Relaxed crystal structures

BaRh3O6 (Cmcm), relaxed in r2SCAN:
{"group": "Cmcm", "cell": {"a": 9.216, "b": 5.325, "c": 12.055}, "sites": [["Ba", "4c", 0, 0.6653, 0.25], ["Rh", "4a", 0, 0, 0], ["Rh", "8e", 0.3324, 0, 0], ["O", "8f", 0, 0.3328, 0.0815], ["O", "16h", 0.3331, 0.3335, 0.083]]}

Ba6Hf4O13 (P4/mmm), relaxed in r2SCAN:
{"group": "P4/mmm", "cell": {"a": 4.185, "c": 22.158}, "sites": [["Ba", "1c", 0.5, 0.5, 0], ["Ba", "2h", 0.5, 0.5, 0.1874], ["Ba", "2h", 0.5, 0.5, 0.3702], ["Ba", "1b", 0, 0, 0.5], ["Hf", "2g", 0, 0, 0.0943], ["Hf", "2g", 0, 0, 0.2839], ["O", "1a", 0, 0, 0], ["O", "4i", 0, 0.5, 0.0942], ["O", "2g", 0, 0, 0.1883], ["O", "4i", 0, 0.5, 0.2826], ["O", "2g", 0, 0, 0.3772]]}

Ba7Hf4O13 (I4/mmm), relaxed in r2SCAN:
{"group": "I4/mmm", "cell": {"a": 4.19, "c": 51.163}, "sites": [["Ba", "2b", 0, 0, 0.5], ["Ba", "4e", 0, 0, 0.4189], ["Ba", "4e", 0, 0, 0.34], ["Ba", "4e", 0, 0, 0.2165], ["Hf", "4e", 0, 0, 0.0408], ["Hf", "4e", 0, 0, 0.1229], ["O", "2a", 0, 0, 0], ["O", "8g", 0, 0.5, 0.0408], ["O", "4e", 0, 0, 0.0815], ["O", "8g", 0, 0.5, 0.1223], ["O", "4e", 0, 0, 0.1633]]}

Ba8Hf6O19 (P4/mmm), relaxed in r2SCAN:
{"group": "P4/mmm", "cell": {"a": 4.183, "c": 30.513}, "sites": [["Ba", "1c", 0.5, 0.5, 0], ["Ba", "2h", 0.5, 0.5, 0.1367], ["Ba", "2h", 0.5, 0.5, 0.2729], ["Ba", "2h", 0.5, 0.5, 0.4058], ["Ba", "1b", 0, 0, 0.5], ["Hf", "2g", 0, 0, 0.0684], ["Hf", "2g", 0, 0, 0.2053], ["Hf", "2g", 0, 0, 0.343], ["O", "1a", 0, 0, 0], ["O", "4i", 0, 0.5, 0.0684], ["O", "2g", 0, 0, 0.1368], ["O", "4i", 0, 0.5, 0.2052], ["O", "2g", 0, 0, 0.2736], ["O", "4i", 0, 0.5, 0.3421], ["O", "2g", 0, 0, 0.4108]]}

Ba6Zr4O13 (P4/mmm), relaxed in r2SCAN:
{"group": "P4/mmm", "cell": {"a": 4.215, "c": 22.237}, "sites": [["Ba", "1c", 0.5, 0.5, 0], ["Ba", "2h", 0.5, 0.5, 0.1877], ["Ba", "2h", 0.5, 0.5, 0.37], ["Ba", "1b", 0, 0, 0.5], ["Zr", "2g", 0, 0, 0.0946], ["Zr", "2g", 0, 0, 0.2848], ["O", "1a", 0, 0, 0], ["O", "4i", 0, 0.5, 0.0945], ["O", "2g", 0, 0, 0.1888], ["O", "4i", 0, 0.5, 0.2835], ["O", "2g", 0, 0, 0.3783]]}

Ba8Hf6O19 (P4/nmm), relaxed in r2SCAN:
{"group": "P4/nmm", "origin": 2, "cell": {"a": 4.181, "c": 61.566}, "sites": [["Ba", "2c", 0.25, 0.25, 0.9773], ["Ba", "2c", 0.25, 0.25, 0.9112], ["Ba", "2c", 0.25, 0.25, 0.8437], ["Ba", "2c", 0.25, 0.25, 0.7759], ["Ba", "2c", 0.25, 0.25, 0.7081], ["Ba", "2c", 0.25, 0.25, 0.6406], ["Ba", "2c", 0.25, 0.25, 0.5749], ["Ba", "2c", 0.25, 0.25, 0.4721], ["Hf", "2c", 0.25, 0.25, 0.0541], ["Hf", "2c", 0.25, 0.25, 0.1223], ["Hf", "2c", 0.25, 0.25, 0.1902], ["Hf", "2c", 0.25, 0.25, 0.258], ["Hf", "2c", 0.25, 0.25, 0.3259], ["Hf", "2c", 0.25, 0.25, 0.3941], ["O", "2c", 0.25, 0.25, 0.0204], ["O", "2c", 0.25, 0.25, 0.0885], ["O", "2c", 0.25, 0.25, 0.1563], ["O", "2c", 0.25, 0.25, 0.2241], ["O", "2c", 0.25, 0.25, 0.2919], ["O", "2c", 0.25, 0.25, 0.3597], ["O", "2c", 0.25, 0.25, 0.4278], ["O", "4f", 0.75, 0.25, 0.0545], ["O", "4f", 0.75, 0.25, 0.1224], ["O", "4f", 0.75, 0.25, 0.1902], ["O", "4f", 0.75, 0.25, 0.258], ["O", "4f", 0.75, 0.25, 0.3258], ["O", "4f", 0.75, 0.25, 0.3936]]}

Ba8Hf6O19 (P4/mmm), relaxed in r2SCAN:
{"group": "P4/mmm", "cell": {"a": 4.174, "c": 30.155}, "sites": [["Ba", "1c", 0.5, 0.5, 0], ["Ba", "2h", 0.5, 0.5, 0.1342], ["Ba", "2g", 0, 0, 0.2271], ["Ba", "2g", 0, 0, 0.3621], ["Ba", "1b", 0, 0, 0.5], ["Hf", "2g", 0, 0, 0.0702], ["Hf", "2h", 0.5, 0.5, 0.2913], ["Hf", "2h", 0.5, 0.5, 0.4306], ["O", "4i", 0, 0.5, 0.0692], ["O", "2g", 0, 0, 0.1388], ["O", "2h", 0.5, 0.5, 0.2224], ["O", "4i", 0, 0.5, 0.2921], ["O", "2h", 0.5, 0.5, 0.3614], ["O", "4i", 0, 0.5, 0.4307], ["O", "1d", 0.5, 0.5, 0.5]]}
